Relaxed structures: Fm-3m PbTe(110) on I-42m Zr3GeO8(101)

3 cells of PbTe(110) on 3 of Zr3GeO8(101), with [001] along [11-1]; the film is strained by +0.4% and −3.5% in the plane and +0.3% along its normal. The learned potential PET-MAD placed the film on the substrate, for up to three pairs of terminations. DFT then relaxed up to 6 Å on each side of the interface, with the rest of the substrate held and the rest of the film rigid, and the same atoms of each slab alone.

The interface (12 Ge, 96 O, 30 Pb, 30 Te and 36 Zr atoms), relaxed in r2SCAN+rVV10:
204
Lattice="-2.5044 5.7962 0 -12.5221 -5.7962 0 0 0 56" pbc="T T F"
O -11.058 -4.272 7.524
O -8.553 1.524 7.524
O -3.545 1.524 7.524
O -11.574 -0.954 7.858
O -6.565 -0.954 7.858
O -4.061 4.842 7.858
Zr -12.232 -2.787 8.188
Zr -7.223 -2.787 8.188
Zr -4.718 3.009 8.188
O -13.842 -1.387 8.861
O -8.833 -1.387 8.861
O -3.824 -1.387 8.861
Zr -12.566 0.457 8.891
Zr -7.557 0.457 8.891
Zr -2.548 0.457 8.891
O -10.952 1.756 9.354
O -5.943 1.756 9.354
O -0.935 1.756 9.354
O -11.088 -2.951 9.815
O -8.583 2.845 9.815
O -3.574 2.845 9.815
Ge -9.916 -1.658 10.215
Ge -4.907 -1.658 10.215
Ge -2.403 4.138 10.215
O -11.044 -0.433 10.771
O -6.035 -0.433 10.771
O -1.027 -0.433 10.771
O -13.5 0.383 10.781
O -8.491 0.383 10.781
O -3.483 0.383 10.781
Zr -12.533 -4.151 11.293
Zr -10.029 1.646 11.293
Zr -5.02 1.646 11.293
O -13.91 -2.191 11.545
O -8.901 -2.191 11.545
O -6.397 3.605 11.545
O -11.559 -2.633 12.322
O -6.55 -2.633 12.322
O -4.046 3.163 12.322
Zr -12.507 -0.692 12.449
Zr -7.498 -0.692 12.449
Zr -2.49 -0.692 12.449
O -11.539 1.228 12.601
O -6.53 1.228 12.601
O -1.521 1.228 12.601
O -11.453 -5.027 13.326
O -8.949 0.769 13.326
O -3.94 0.769 13.326
Zr -10.018 -3.054 13.565
Zr -7.513 2.743 13.565
Zr -2.504 2.743 13.565
O -13.508 -1.77 14.043
O -8.499 -1.77 14.043
O -5.994 4.027 14.043
O -11.087 -0.921 14.135
O -6.078 -0.921 14.135
O -3.573 4.875 14.135
Ge -12.522 -5.411 14.695
Ge -10.018 0.386 14.695
Ge -5.009 0.386 14.695
O -11.003 -3.256 15.346
O -11.087 1.692 15.254
O -6.078 1.692 15.254
O -1.069 1.692 15.254
O -8.499 2.541 15.346
O -3.49 2.541 15.346
Zr -12.522 -1.971 15.824
Zr -7.513 -1.971 15.824
Zr -5.009 3.825 15.824
O -13.957 0.002 16.063
O -8.949 0.002 16.063
O -3.94 0.002 16.063
O -11.537 -0.457 16.782
O -6.528 -0.457 16.782
O -1.519 -0.457 16.782
Zr -10.018 -4.329 16.953
Zr -7.513 1.468 16.953
Zr -2.504 1.468 16.953
O -9.032 -2.404 17.124
O -6.528 3.392 17.124
O -1.519 3.392 17.124
O -11.453 -2.863 17.843
O -6.444 -2.863 17.843
O -3.94 2.933 17.843
Zr -10.018 -0.889 18.082
Zr -5.009 -0.889 18.082
Zr -2.504 4.907 18.082
O -13.508 0.395 18.56
O -8.499 0.395 18.56
O -3.49 0.395 18.56
O -11.087 1.243 18.652
O -6.078 1.243 18.652
O -1.069 1.243 18.652
Ge -12.522 -3.246 19.212
Ge -7.513 -3.246 19.212
Ge -5.009 2.55 19.212
O -8.589 -1.959 19.775
O -13.594 -1.947 19.764
O -6.077 3.849 19.779
O -11.003 -1.069 19.897
O -6.007 -1.059 19.887
O -3.497 4.741 19.873
Zr -12.52 0.225 20.342
Zr -7.525 0.245 20.352
Zr -2.535 0.235 20.35
O -11.421 -3.653 20.534
O -8.869 2.144 20.492
O -3.849 2.149 20.473
O -8.986 -4.087 21.37
O -6.498 1.739 21.39
O -1.512 1.739 21.379
Zr -2.533 3.65 21.435
Zr -10.017 -2.171 21.496
Zr -5.046 -2.144 21.471
O -14.012 -0.275 21.648
O -9.002 -0.291 21.647
O -4.028 -0.251 21.645
O -3.943 5.112 22.377
O -11.433 -0.772 22.476
O -6.433 -0.682 22.468
Zr -12.536 -4.633 22.62
Zr -10.021 1.133 22.69
Zr -5.073 1.142 22.727
O -3.681 2.613 22.925
O -11.046 -3.346 22.974
O -8.648 2.594 22.961
O -13.752 -2.283 23.379
O -8.803 -2.204 23.449
O -6.31 3.574 23.392
Ge -2.467 -1.098 23.779
Ge -12.415 -1.164 23.925
Ge -7.468 -1.083 23.892
O -3.369 0.365 24.242
O -8.333 0.416 24.317
O -13.425 0.232 24.418
O -10.924 1.154 24.421
O -0.846 1.181 24.484
O -5.843 1.309 24.584
Zr -2.559 2.295 24.571
Zr -10.032 -3.567 24.709
Zr -7.603 2.348 24.689
O -3.885 4.113 25.036
O -6.415 -1.735 25.128
O -11.449 -1.935 25.165
Pb -0.18 -0.066 26.32
Pb -5.216 0.276 26.816
Te -2.516 2.141 27.386
Te -9.814 -4.194 27.574
Te -7.253 2.578 27.602
Pb -10.921 -1.34 27.857
Pb -4.772 3.502 29.306
Te -8.645 -0.751 29.897
Te -12.817 -2.44 30.027
Pb -9.678 2.204 29.957
Te -4.372 0.688 30.135
Pb -14.077 0.429 30.19
Pb -10.699 -1.751 32.232
Pb -6.524 0.181 32.232
Te -11.951 1.147 32.232
Pb -2.35 2.113 32.232
Te -7.777 3.079 32.232
Te -3.603 5.011 32.232
Te -12.786 -2.717 34.54
Te -8.612 -0.785 34.54
Pb -14.038 0.181 34.54
Te -4.438 1.147 34.54
Pb -9.864 2.113 34.54
Pb -5.69 4.045 34.54
Pb -10.699 -1.751 36.848
Pb -6.524 0.181 36.848
Te -11.951 1.147 36.848
Pb -2.35 2.113 36.848
Te -7.777 3.079 36.848
Te -3.603 5.011 36.848
Te -12.786 -2.717 39.157
Te -8.612 -0.785 39.157
Pb -14.038 0.181 39.157
Te -4.438 1.147 39.157
Pb -9.864 2.113 39.157
Pb -5.69 4.045 39.157
Pb -10.699 -1.751 41.465
Pb -6.524 0.181 41.465
Te -11.951 1.147 41.465
Pb -2.35 2.113 41.465
Te -7.777 3.079 41.465
Te -3.603 5.011 41.465
Te -12.786 -2.717 43.773
Te -8.612 -0.785 43.773
Pb -14.038 0.181 43.773
Te -4.438 1.147 43.773
Pb -9.864 2.113 43.773
Pb -5.69 4.045 43.773
Te -11.951 1.137 46.154
Te -7.777 3.069 46.154
Te -3.603 5.001 46.154
Pb -10.686 -1.753 46.34
Pb -6.512 0.179 46.34
Pb -2.338 2.111 46.34
Pb -14.037 0.172 48.225
Pb -9.863 2.104 48.225
Pb -5.689 4.036 48.225
Te -12.775 -2.726 48.455
Te -8.601 -0.794 48.455
Te -4.427 1.139 48.455

The strained slab of Fm-3m PbTe(110) alone (30 Pb and 30 Te atoms), relaxed in r2SCAN+rVV10:
60
Lattice="-2.5044 5.7962 0 -12.5221 -5.7962 0 0 0 34.56" pbc="T T F"
Te -11.872 1.129 6.838
Te -7.698 3.061 6.833
Te -3.52 4.998 6.839
Pb -6.46 0.171 7.048
Pb -10.628 -1.766 7.053
Pb -2.262 2.054 7.05
Pb -9.783 2.103 8.948
Pb -5.606 4.028 8.948
Pb -13.953 0.167 8.951
Te -12.715 -2.74 9.117
Te -8.542 -0.804 9.117
Te -4.366 1.122 9.119
Pb -10.627 -1.763 11.504
Pb -6.453 0.169 11.504
Te -11.879 1.135 11.504
Pb -2.279 2.101 11.504
Te -7.705 3.068 11.504
Te -3.531 5 11.504
Te -12.714 -2.729 13.812
Te -8.54 -0.797 13.812
Pb -13.966 0.169 13.812
Te -4.366 1.135 13.812
Pb -9.792 2.101 13.812
Pb -5.618 4.034 13.812
Pb -10.627 -1.763 16.12
Pb -6.453 0.169 16.12
Te -11.879 1.135 16.12
Pb -2.279 2.101 16.12
Te -7.705 3.068 16.12
Te -3.531 5 16.12
Te -12.714 -2.729 18.428
Te -8.54 -0.797 18.428
Pb -13.966 0.169 18.428
Te -4.366 1.135 18.428
Pb -9.792 2.101 18.428
Pb -5.618 4.034 18.428
Pb -10.627 -1.763 20.737
Pb -6.453 0.169 20.737
Te -11.879 1.135 20.737
Pb -2.279 2.101 20.737
Te -7.705 3.068 20.737
Te -3.531 5 20.737
Te -12.714 -2.729 23.045
Te -8.54 -0.797 23.045
Pb -13.966 0.169 23.045
Te -4.366 1.135 23.045
Pb -9.792 2.101 23.045
Pb -5.618 4.034 23.045
Te -11.879 1.125 25.426
Te -7.705 3.057 25.426
Te -3.531 4.989 25.426
Pb -10.615 -1.765 25.612
Pb -6.441 0.167 25.612
Pb -2.267 2.099 25.612
Pb -13.965 0.16 27.497
Pb -9.791 2.092 27.497
Pb -5.617 4.024 27.497
Te -12.704 -2.737 27.727
Te -8.53 -0.805 27.727
Te -4.356 1.127 27.727

The interface (12 Ge, 96 O, 30 Pb, 30 Te and 36 Zr atoms), relaxed in r2SCAN+rVV10:
204
Lattice="-2.5044 5.7962 0 -12.5221 -5.7962 0 0 0 53.76" pbc="T T F"
O -14.022 -0.869 6.619
O -9.013 -0.869 6.619
O -4.004 -0.869 6.619
Zr -12.691 0.657 7.207
Zr -7.682 0.657 7.207
Zr -2.673 0.657 7.207
O -10.977 1.69 7.177
O -5.968 1.69 7.177
O -0.959 1.69 7.177
O -10.918 -3.159 7.39
O -8.414 2.637 7.39
O -3.405 2.637 7.39
Ge -10.004 -1.688 7.824
Ge -4.996 -1.688 7.824
Ge -2.491 4.108 7.824
O -11.368 -0.617 8.337
O -6.359 -0.617 8.337
O -1.35 -0.617 8.337
O -13.651 0.505 8.894
O -8.642 0.505 8.894
O -3.633 0.505 8.894
Zr -12.635 -3.873 8.957
Zr -10.13 1.923 8.957
Zr -5.121 1.923 8.957
O -13.947 -2.076 9.228
O -8.938 -2.076 9.228
O -6.434 3.72 9.228
O -11.533 -2.57 10.117
O -6.524 -2.57 10.117
O -4.02 3.226 10.117
Zr -12.533 -0.675 10.339
Zr -7.524 -0.675 10.339
Zr -2.515 -0.675 10.339
O -11.466 1.243 10.361
O -6.457 1.243 10.361
O -1.448 1.243 10.361
O -11.297 -5.012 11.348
O -8.793 0.784 11.348
O -3.784 0.784 11.348
Zr -10.052 -3.097 11.426
Zr -7.547 2.7 11.426
Zr -2.538 2.7 11.426
O -13.508 -1.77 11.903
O -8.499 -1.77 11.903
O -5.994 4.027 11.903
O -11.087 -0.921 11.995
O -6.078 -0.921 11.995
O -3.573 4.875 11.995
Ge -12.522 -5.411 12.555
Ge -10.018 0.386 12.555
Ge -5.009 0.386 12.555
O -11.087 1.692 13.114
O -6.078 1.692 13.114
O -1.069 1.692 13.114
O -11.003 -3.256 13.206
O -8.499 2.541 13.206
O -3.49 2.541 13.206
Zr -12.522 -1.971 13.684
Zr -7.513 -1.971 13.684
Zr -5.009 3.825 13.684
O -13.957 0.002 13.924
O -8.949 0.002 13.924
O -3.94 0.002 13.924
O -11.537 -0.457 14.643
O -6.528 -0.457 14.643
O -1.519 -0.457 14.643
Zr -10.018 -4.329 14.813
Zr -7.513 1.468 14.813
Zr -2.504 1.468 14.813
O -9.032 -2.404 14.984
O -6.528 3.392 14.984
O -1.519 3.392 14.984
O -11.453 -2.863 15.703
O -6.444 -2.863 15.703
O -3.94 2.933 15.703
Zr -10.018 -0.889 15.942
Zr -5.009 -0.889 15.942
Zr -2.504 4.907 15.942
O -13.508 0.395 16.42
O -8.499 0.395 16.42
O -3.49 0.395 16.42
O -11.087 1.243 16.512
O -6.078 1.243 16.512
O -1.069 1.243 16.512
Ge -12.522 -3.246 17.072
Ge -7.513 -3.246 17.072
Ge -5.009 2.55 17.072
O -13.591 -1.94 17.631
O -8.582 -1.94 17.631
O -6.078 3.857 17.631
O -11.003 -1.091 17.723
O -5.994 -1.091 17.723
O -3.49 4.705 17.723
Zr -12.522 0.193 18.201
Zr -7.513 0.193 18.201
Zr -2.504 0.193 18.201
O -11.453 -3.629 18.441
O -8.949 2.167 18.441
O -3.94 2.167 18.441
O -9.026 -4.086 19.179
O -6.521 1.691 19.158
O -1.515 1.708 19.171
Zr -10.009 -2.163 19.317
Zr -4.996 -2.177 19.312
Zr -2.5 3.634 19.328
O -14.055 -0.225 19.479
O -9.047 -0.233 19.466
O -4.043 -0.237 19.454
O -11.424 -0.663 20.213
O -6.414 -0.692 20.224
O -3.918 5.115 20.213
Zr -12.552 -4.524 20.491
Zr -10.018 1.266 20.491
Zr -5.01 1.263 20.481
O -11.014 -3.234 20.943
O -8.481 2.527 20.942
O -3.482 2.543 20.949
O -13.575 -2.404 21.039
O -6.035 3.357 20.976
O -8.571 -2.403 21.061
Ge -12.454 -1.144 21.565
Ge -7.438 -1.143 21.584
Ge -4.957 4.63 21.566
O -8.615 0.113 22.023
O -3.558 0.151 21.995
O -13.555 0.164 22.051
O -5.931 1.104 22.387
O -0.977 1.132 22.383
O -10.917 1.221 22.444
Zr -10.05 -3.294 22.752
Zr -7.495 2.447 22.769
Zr -2.576 2.437 22.809
O -3.784 4.315 22.84
O -6.34 -1.525 22.906
O -11.309 -1.434 22.858
Zr -4.776 -0.151 23.684
Zr -14.864 -0.103 23.666
Zr -9.81 0.015 23.747
O -6.418 3.857 23.653
O -14.126 -1.958 23.953
O -11.29 -4.113 24.111
O -9.261 -1.904 24.095
O -3.646 1.509 24.24
O -8.319 1.358 24.279
Pb -10.808 -2.753 25.912
Te -11.278 0.87 26.269
Te -5.665 -1.216 26.387
Te -1.094 0.028 26.356
Pb -2.542 2.828 26.392
Pb -7.127 1.5 26.509
Pb -7.522 -2.997 28.648
Pb -3.481 -0.792 28.584
Te -4.585 2.135 28.638
Pb -11.586 -5.135 28.729
Te -12.873 -2.157 28.698
Te -8.628 0.043 28.79
Te -9.517 -3.863 30.954
Te -5.343 -1.931 30.954
Pb -10.769 -0.965 30.954
Te -1.169 0.001 30.954
Pb -6.595 0.967 30.954
Pb -2.421 2.899 30.954
Pb -11.604 -4.829 33.263
Pb -7.43 -2.897 33.263
Te -12.856 -1.931 33.263
Pb -3.256 -0.965 33.263
Te -8.682 0.001 33.263
Te -4.508 1.933 33.263
Te -9.517 -3.863 35.571
Te -5.343 -1.931 35.571
Pb -10.769 -0.965 35.571
Te -1.169 0.001 35.571
Pb -6.595 0.967 35.571
Pb -2.421 2.899 35.571
Pb -11.604 -4.829 37.879
Pb -7.43 -2.897 37.879
Te -12.856 -1.931 37.879
Pb -3.256 -0.965 37.879
Te -8.682 0.001 37.879
Te -4.508 1.933 37.879
Te -9.517 -3.863 40.187
Te -5.343 -1.931 40.187
Pb -10.769 -0.965 40.187
Te -1.169 0.001 40.187
Pb -6.595 0.967 40.187
Pb -2.421 2.899 40.187
Pb -11.604 -4.829 42.495
Pb -7.43 -2.897 42.495
Te -12.856 -1.931 42.495
Pb -3.256 -0.965 42.495
Te -8.682 0.001 42.495
Te -4.508 1.933 42.495
Te -9.517 -3.873 44.877
Te -5.343 -1.941 44.877
Te -1.169 -0.009 44.877
Pb -10.757 -0.967 45.062
Pb -6.583 0.965 45.062
Pb -2.409 2.897 45.062
Pb -11.603 -4.838 46.947
Pb -7.429 -2.906 46.947
Pb -3.255 -0.974 46.947
Te -12.846 -1.94 47.177
Te -8.672 -0.007 47.177
Te -4.498 1.925 47.177

The interface (12 Ge, 96 O, 30 Pb, 30 Te and 36 Zr atoms), relaxed in r2SCAN+rVV10:
204
Lattice="-2.5044 5.7962 0 -12.5221 -5.7962 0 0 0 56" pbc="T T F"
O -11.461 -3.133 7.591
O -8.957 2.664 7.591
O -3.948 2.664 7.591
Ge -10.463 -2.103 8.528
Ge -5.454 -2.103 8.528
Ge -2.949 3.693 8.528
O -10.941 -0.425 8.713
O -5.932 -0.425 8.713
O -0.923 -0.425 8.713
O -13.436 0.328 8.796
O -8.428 0.328 8.796
O -3.419 0.328 8.796
Zr -12.431 -4.327 9.131
Zr -9.926 1.469 9.131
Zr -4.917 1.469 9.131
O -13.862 -2.368 9.151
O -8.853 -2.368 9.151
O -6.348 3.428 9.151
O -11.407 -2.605 10.1
O -6.398 -2.605 10.1
O -3.894 3.191 10.1
Zr -12.541 -0.625 10.26
Zr -7.533 -0.625 10.26
Zr -2.524 -0.625 10.26
O -11.505 1.213 10.557
O -6.496 1.213 10.557
O -1.487 1.213 10.557
O -11.475 -4.995 11.233
O -8.97 0.801 11.233
O -3.962 0.801 11.233
Zr -9.96 -3.103 11.53
Zr -7.456 2.693 11.53
Zr -2.447 2.693 11.53
O -13.468 -1.792 11.875
O -8.459 -1.792 11.875
O -5.955 4.005 11.875
O -11.072 -0.944 12.074
O -6.064 -0.944 12.074
O -3.559 4.852 12.074
Ge -12.535 -5.424 12.593
Ge -10.031 0.372 12.593
Ge -5.022 0.372 12.593
O -11.087 1.692 13.158
O -6.078 1.692 13.158
O -1.069 1.692 13.158
O -11.003 -3.256 13.25
O -8.499 2.541 13.25
O -3.49 2.541 13.25
Zr -12.522 -1.971 13.728
Zr -7.513 -1.971 13.728
Zr -5.009 3.825 13.728
O -13.957 0.002 13.967
O -8.949 0.002 13.967
O -3.94 0.002 13.967
O -11.537 -0.457 14.687
O -6.528 -0.457 14.687
O -1.519 -0.457 14.687
Zr -10.018 -4.329 14.857
Zr -7.513 1.468 14.857
Zr -2.504 1.468 14.857
O -9.032 -2.404 15.028
O -6.528 3.392 15.028
O -1.519 3.392 15.028
O -11.453 -2.863 15.747
O -6.444 -2.863 15.747
O -3.94 2.933 15.747
Zr -10.018 -0.889 15.986
Zr -5.009 -0.889 15.986
Zr -2.504 4.907 15.986
O -13.508 0.395 16.464
O -8.499 0.395 16.464
O -3.49 0.395 16.464
O -11.087 1.243 16.556
O -6.078 1.243 16.556
O -1.069 1.243 16.556
Ge -12.522 -3.246 17.116
Ge -7.513 -3.246 17.116
Ge -5.009 2.55 17.116
O -13.591 -1.94 17.675
O -8.582 -1.94 17.675
O -6.078 3.857 17.675
O -11.003 -1.091 17.767
O -5.994 -1.091 17.767
O -3.49 4.705 17.767
Zr -12.522 0.193 18.245
Zr -7.513 0.193 18.245
Zr -2.504 0.193 18.245
O -11.453 -3.629 18.485
O -8.949 2.167 18.485
O -3.94 2.167 18.485
O -9.032 -4.089 19.204
O -6.528 1.707 19.204
O -1.519 1.707 19.204
Zr -10.018 -2.164 19.374
Zr -5.009 -2.164 19.374
Zr -2.504 3.632 19.374
O -14.041 -0.24 19.545
O -9.032 -0.24 19.545
O -4.023 -0.24 19.545
O -11.495 -0.733 20.221
O -6.473 -0.714 20.224
O -3.952 5.124 20.277
Zr -9.979 1.3 20.484
Zr -4.991 1.279 20.462
Zr -12.488 -4.499 20.554
O -10.979 -3.242 21.007
O -8.474 2.562 20.979
O -3.486 2.565 20.956
O -13.613 -2.386 21.119
O -8.593 -2.353 21.129
O -6.106 3.437 21.117
Ge -12.595 -0.998 21.578
Ge -7.556 -0.997 21.601
Ge -2.567 -1.008 21.604
O -13.762 0.205 22.13
O -8.677 0.267 22.134
O -3.667 0.275 22.136
O -11.14 1.035 22.152
O -6.118 1.032 22.156
O -1.097 1.127 22.386
Zr -7.471 2.456 22.822
Zr -2.559 2.513 22.757
Zr -9.897 -3.277 22.855
O -6.475 -1.506 22.941
O -4.009 4.221 22.912
O -11.549 -1.431 22.98
O -4.078 -1.701 23.842
Zr -5.236 0.124 23.806
Zr -10.226 0.166 23.834
O -14.139 -1.721 23.866
O -8.992 -1.647 23.874
Zr -0.142 0.204 23.961
O -11.396 -3.834 24.066
O -8.868 1.858 24.169
O -3.77 1.823 24.251
O -8.823 -4.084 24.541
O -6.272 1.681 24.55
Zr -5.013 3.366 24.837
Zr -7.464 -2.437 24.932
Zr -12.473 -2.261 24.859
O -0.993 1.786 25.156
O -3.971 5.04 25.251
O -11.025 -0.98 25.466
O -6.227 -0.908 25.462
Pb -1.661 0.689 27.023
Te -13.975 -0.678 27.331
Pb -9.517 -0.948 27.387
Pb -5.221 0.174 27.362
Te -10.124 2.006 27.637
Te -5.873 3.458 27.649
Pb -12.421 0.736 29.641
Te -10.988 -2.042 29.74
Te -6.871 -0.297 29.777
Pb -3.745 4.319 29.94
Pb -8.127 2.595 29.957
Te -2.609 1.526 30.089
Pb -13.053 -3.187 32.17
Pb -8.879 -1.255 32.17
Te -14.305 -0.289 32.17
Pb -4.705 0.677 32.17
Te -10.131 1.643 32.17
Te -5.957 3.575 32.17
Te -10.966 -2.221 34.478
Te -6.792 -0.289 34.478
Pb -12.218 0.677 34.478
Te -2.618 1.643 34.478
Pb -8.044 2.609 34.478
Pb -3.87 4.542 34.478
Pb -13.053 -3.187 36.786
Pb -8.879 -1.255 36.786
Te -14.305 -0.289 36.786
Pb -4.705 0.677 36.786
Te -10.131 1.643 36.786
Te -5.957 3.575 36.786
Te -10.966 -2.221 39.095
Te -6.792 -0.289 39.095
Pb -12.218 0.677 39.095
Te -2.618 1.643 39.095
Pb -8.044 2.609 39.095
Pb -3.87 4.542 39.095
Pb -13.053 -3.187 41.403
Pb -8.879 -1.255 41.403
Te -14.305 -0.289 41.403
Pb -4.705 0.677 41.403
Te -10.131 1.643 41.403
Te -5.957 3.575 41.403
Te -10.966 -2.221 43.711
Te -6.792 -0.289 43.711
Pb -12.218 0.677 43.711
Te -2.618 1.643 43.711
Pb -8.044 2.609 43.711
Pb -3.87 4.542 43.711
Te -14.305 -0.299 46.093
Te -10.131 1.633 46.093
Te -5.957 3.565 46.093
Pb -13.04 -3.189 46.278
Pb -8.867 -1.257 46.278
Pb -4.692 0.675 46.278
Pb -12.217 0.668 48.163
Pb -8.043 2.6 48.163
Pb -3.869 4.532 48.163
Te -10.956 -2.229 48.393
Te -6.782 -0.297 48.393
Te -2.608 1.635 48.393
